Relaxed structures: P42/mnm MgF2(101) on P63/mmc MoS2(0001)

2 cells of MgF2(101) on 6 of MoS2(0001), with [10-1] along [1-100]; the film is strained by +3.8% and +0.1% in the plane and −1.4% along its normal. The learned potential PET-MAD placed the film on the substrate, for up to three pairs of terminations. DFT then relaxed up to 6 Å on each side of the interface, with the rest of the substrate held and the rest of the film rigid, and the same atoms of each slab alone.

The strained slab of P42/mnm MgF2(101) alone (64 F and 32 Mg atoms), relaxed in r2SCAN+rVV10:
96
Lattice="0 5.4989 0 -9.5243 0 0 0 0 32" pbc="T T F"
F -8.943 0.464 6.558
F -4.181 0.464 6.558
F -8.499 3.214 6.558
F -3.737 3.214 6.558
Mg -7.666 1.687 7.298
Mg -2.904 1.687 7.298
Mg -5.014 4.436 7.299
Mg -0.252 4.436 7.299
F -6.601 0.035 7.928
F -1.839 0.035 7.928
F -6.079 2.785 7.928
F -1.318 2.785 7.928
F -8.449 1.536 9.08
F -3.687 1.536 9.08
F -8.994 4.286 9.081
F -4.232 4.286 9.08
Mg -5.173 2.668 9.748
Mg -0.411 2.668 9.748
Mg -7.507 5.418 9.748
Mg -2.745 5.418 9.748
F -6.062 1.051 10.489
F -1.3 1.052 10.489
F -6.617 3.802 10.488
F -1.855 3.801 10.488
F -9.006 2.598 11.519
F -4.243 2.598 11.518
F -8.437 5.347 11.518
F -3.675 5.348 11.518
Mg -5.149 0.979 12.259
Mg -0.387 0.979 12.259
Mg -7.531 3.729 12.257
Mg -2.769 3.729 12.257
F -6.586 2.145 13.007
F -1.823 2.145 13.007
F -6.092 4.89 13.007
F -1.33 4.89 13.007
F -8.966 0.895 14.001
F -4.204 0.895 14.001
F -8.476 3.646 13.999
F -3.714 3.646 13.999
Mg -7.531 2.061 14.748
Mg -2.769 2.061 14.748
Mg -5.149 4.81 14.75
Mg -0.387 4.81 14.75
F -6.586 0.476 15.498
F -1.823 0.476 15.498
F -6.092 3.222 15.498
F -1.33 3.222 15.498
F -8.476 1.978 16.49
F -3.714 1.978 16.49
F -8.966 4.726 16.492
F -4.204 4.726 16.492
Mg -7.531 0.392 17.239
Mg -2.769 0.392 17.239
Mg -5.149 3.141 17.242
Mg -0.387 3.141 17.242
F -6.092 1.554 17.989
F -1.33 1.554 17.989
F -6.586 4.307 17.989
F -1.823 4.307 17.989
F -8.476 0.31 18.981
F -3.714 0.31 18.981
F -8.966 3.058 18.983
F -4.204 3.058 18.983
Mg -5.149 1.473 19.733
Mg -0.387 1.473 19.733
Mg -7.531 4.223 19.73
Mg -2.769 4.223 19.73
F -6.586 2.639 20.48
F -1.823 2.639 20.48
F -6.092 5.384 20.48
F -1.33 5.384 20.48
F -8.985 1.399 21.493
F -4.223 1.399 21.493
F -8.453 4.152 21.494
F -3.691 4.152 21.494
Mg -7.551 2.544 22.236
Mg -2.789 2.544 22.236
Mg -5.128 5.292 22.237
Mg -0.366 5.292 22.237
F -6.606 0.934 22.91
F -1.844 0.934 22.91
F -6.076 3.686 22.913
F -1.314 3.686 22.913
F -8.463 2.429 24.063
F -3.701 2.429 24.063
F -8.979 5.178 24.065
F -4.217 5.178 24.065
Mg -7.394 0.784 24.688
Mg -2.632 0.784 24.688
Mg -5.285 3.533 24.69
Mg -0.523 3.533 24.69
F -6.126 2.015 25.446
F -1.364 2.015 25.446
F -6.554 4.766 25.442
F -1.792 4.766 25.442
